Relaxed point defects in Zr5N2 (C2/c)

Each is one defect in a periodic cell, named by the atoms that it adds and removes. Nearby atoms may have rearranged, and its site needn't be the most stable one. Unless it was free, the lattice is the bulk crystal's, which may come from another functional.

One interstitial Co atom (CoN20Zr50), relaxed in PBEsol with the lattice free:
71
Lattice="-8.6456 2.7574 5.9786 7.1687 8.266 0.0337 2.9527 5.508 -12.018" pbc="T T T"
Zr 2.563 5.966 -10.485
Zr 6.644 13.37 -9.845
Zr 3.691 8.595 -9.096
Zr 0.578 8.073 -9.042
Zr 4.951 11.412 -8.184
N -0.249 9.739 -7.86
N 6.93 12.375 -7.828
Zr 1.854 4.759 -7.536
Co 1.854 7.01 -7.507
Zr 1.841 10.625 -7.511
N 3.933 9.734 -7.171
N 3.939 15.185 -7.184
Zr -1.187 5.913 -6.89
Zr 5.956 8.653 -6.823
Zr -1.277 11.41 -6.832
Zr 3.012 13.426 -6.158
Zr 3.113 8.079 -5.977
Zr 0 8.611 -5.927
Zr 7.132 11.36 -5.803
Zr -0.015 14.112 -5.847
Zr -2.968 7.89 -5.211
Zr 4.257 10.689 -5.159
N -0.94 6.875 -4.876
N 6.227 9.589 -4.8
N -0.962 12.343 -4.838
Zr 1.135 5.978 -4.556
Zr 1.123 11.421 -4.528
N -4.018 9.62 -4.195
N 3.198 12.358 -4.187
N 3.203 6.842 -4.146
Zr -1.947 5.138 -3.867
Zr 5.212 7.886 -3.768
Zr -2.012 10.618 -3.841
Zr 2.226 3.128 -3.18
Zr 2.28 14.096 -3.199
Zr 2.243 8.592 -3.084
Zr -0.766 7.923 -2.903
Zr -0.799 13.342 -2.877
Zr 6.413 10.671 -2.84
Zr 3.484 5.873 -2.158
Zr -3.748 8.651 -2.184
Zr 3.486 11.392 -2.182
N -1.686 4.174 -1.86
N 5.487 6.904 -1.777
N -1.716 9.653 -1.84
Zr 0.377 5.089 -1.523
Zr 0.368 10.576 -1.511
N 2.42 4.16 -1.182
N -4.697 6.862 -1.208
N 2.44 9.668 -1.17
Zr -2.713 5.891 -0.854
Zr 4.443 8.63 -0.811
Zr -5.626 5.09 -0.174
Zr 1.476 2.414 -0.125
Zr 1.495 7.905 -0.128
Zr -1.506 3.103 0.08
Zr -1.505 8.608 0.115
Zr 2.723 5.12 0.832
Zr -4.426 7.883 0.801
Zr 2.698 10.626 0.805
N -2.453 1.335 1.141
N -2.434 6.867 1.162
Zr -0.379 5.927 1.505
Zr -0.369 11.443 1.505
N -5.482 4.101 1.798
N 1.693 6.842 1.824
Zr -3.51 5.196 2.156
Zr 0.784 8.613 2.878
Zr -2.222 7.927 3.14
Zr -5.226 3.173 3.812
Zr -1.098 10.589 4.525
